Relaxed structures: I4/m Ga2Te5(100) on Fm-3m CeO2(111)

1 cell of Ga2Te5(100) on 4 of CeO2(111), with [001] along [1-21]; the film is strained by −3.2% and −4.3% in the plane and +1.7% along its normal. The learned potential PET-MAD placed the film on the substrate, for up to three pairs of terminations. DFT then relaxed up to 6 Å on each side of the interface, with the rest of the substrate held and the rest of the film rigid, and the same atoms of each slab alone.

The interface (24 Ce, 12 Ga, 48 O and 30 Te atoms), relaxed in r2SCAN+rVV10:
114
Lattice="0 6.6408 0 -7.6681 0 0 0 0 56" pbc="T T F"
O -7.664 0.002 6.563
O -3.83 0.002 6.563
O -5.747 3.322 6.563
O -1.913 3.322 6.563
Ce -5.749 1.106 7.318
Ce -1.915 1.106 7.318
Ce -7.666 4.427 7.318
Ce -3.832 4.427 7.318
O -7.666 2.215 8.117
O -3.832 2.215 8.117
O -5.749 5.535 8.117
O -1.915 5.535 8.117
O -5.75 1.107 9.637
O -1.916 1.107 9.637
O -7.667 4.428 9.637
O -3.833 4.428 9.637
Ce -3.836 2.216 10.433
Ce -0.002 2.216 10.433
Ce -5.753 5.536 10.433
Ce -1.919 5.536 10.433
O -3.834 0 11.208
O 0 0 11.208
O -5.751 3.32 11.208
O -1.917 3.32 11.208
O -3.834 2.214 12.77
O 0 2.214 12.77
O -5.751 5.534 12.77
O -1.917 5.534 12.77
Ce -3.834 0 13.553
Ce 0 0 13.553
Ce -5.751 3.32 13.553
Ce -1.917 3.32 13.553
O -5.751 1.107 14.335
O -1.917 1.107 14.335
O -3.834 4.427 14.335
O 0 4.427 14.335
O -3.834 0 15.901
O 0 0 15.901
O -5.751 3.32 15.901
O -1.917 3.32 15.901
Ce -5.751 1.107 16.683
Ce -1.917 1.107 16.683
Ce -3.834 4.427 16.683
Ce 0 4.427 16.683
O -3.834 2.214 17.466
O 0 2.214 17.466
O -5.751 5.534 17.466
O -1.917 5.534 17.466
O -5.754 1.107 19.033
O -1.915 1.107 19.03
O -3.837 4.426 19.03
O -0.001 4.428 19.034
Ce -3.833 2.214 19.813
Ce -0.007 2.217 19.817
Ce -5.75 5.536 19.811
Ce -1.918 5.529 19.814
O -3.828 0.001 20.6
O -0.003 0.004 20.613
O -5.754 3.319 20.614
O -1.926 3.317 20.608
O -3.834 2.201 22.137
O -0.02 2.234 22.143
O -5.736 5.547 22.124
O -1.924 5.516 22.133
Ce -7.667 0.002 22.914
Ce -5.756 3.322 22.919
Ce -1.933 3.317 22.946
Ce -3.828 6.638 22.907
O -5.785 1.133 23.693
O -1.922 1.068 23.686
O -3.843 4.4 23.685
O -7.633 4.475 23.696
Te -4.156 6.457 26.336
Te -1.191 3.143 26.383
Ga -2.733 1.549 27.698
Ga -2.709 4.758 27.706
Te -6.644 6.476 28.063
Te -4.312 3.16 29.113
Te -1.626 6.481 29.427
Te -0.365 3.147 30.237
Te -5.22 6.475 30.445
Ga -6.781 1.495 31.823
Te -2.956 3.159 31.805
Ga -6.81 4.826 31.806
Te -0.607 6.487 33.221
Te -5.507 3.179 33.376
Te -4.245 6.464 34.322
Te -1.486 3.156 34.48
Ga -2.976 1.506 35.883
Ga -2.947 4.816 35.901
Te -6.79 6.479 35.882
Te -4.441 3.167 37.299
Te -1.673 6.499 37.453
Te -0.411 3.143 38.4
Te -5.32 6.476 38.557
Ga -6.781 1.495 39.978
Te -2.956 3.159 39.96
Ga -6.81 4.826 39.961
Te -0.607 6.487 41.377
Te -5.507 3.179 41.531
Te -4.245 6.464 42.477
Te -1.486 3.156 42.635
Ga -2.976 1.506 44.038
Te -6.79 6.479 44.038
Ga -2.947 4.816 44.056
Te -4.542 3.167 45.413
Te -1.714 6.496 45.606
Te -0.487 3.169 46.427
Te -5.468 6.486 46.743
Te -3.138 3.164 47.81
Ga -7.057 1.46 48.157
Ga -7.059 4.874 48.158
Te -5.628 3.168 49.547
Te -0.869 6.489 49.5

The strained slab of I4/m Ga2Te5(100) alone (12 Ga and 30 Te atoms), relaxed in r2SCAN+rVV10:
42
Lattice="0 6.6408 0 -7.6681 0 0 0 0 38.4" pbc="T T F"
Te -1.276 3.161 7.62
Te -4.192 6.482 7.563
Ga -2.764 1.554 8.965
Ga -2.765 4.768 8.965
Te -6.65 6.486 9.329
Te -4.346 3.161 10.38
Te -1.66 6.481 10.679
Te -0.4 3.153 11.509
Te -5.252 6.481 11.724
Ga -6.819 1.5 13.098
Te -2.994 3.164 13.08
Ga -6.848 4.831 13.08
Te -0.645 6.492 14.496
Te -5.545 3.184 14.65
Te -4.283 6.469 15.597
Te -1.524 3.161 15.755
Ga -3.014 1.511 17.158
Ga -2.985 4.821 17.175
Te -6.828 6.485 17.157
Te -4.479 3.172 18.574
Te -1.711 6.504 18.728
Te -0.449 3.148 19.674
Te -5.358 6.482 19.832
Te -2.994 3.164 21.235
Ga -6.848 4.831 21.235
Ga -6.819 1.5 21.253
Te -0.645 6.492 22.651
Te -5.545 3.184 22.805
Te -4.283 6.469 23.752
Te -1.524 3.161 23.91
Ga -3.014 1.511 25.313
Ga -2.985 4.821 25.33
Te -6.828 6.485 25.312
Te -4.58 3.172 26.687
Te -1.752 6.501 26.88
Te -0.525 3.175 27.702
Te -5.506 6.491 28.018
Te -3.175 3.169 29.084
Ga -7.095 1.465 29.431
Ga -7.097 4.88 29.433
Te -5.666 3.173 30.821
Te -0.907 6.494 30.775
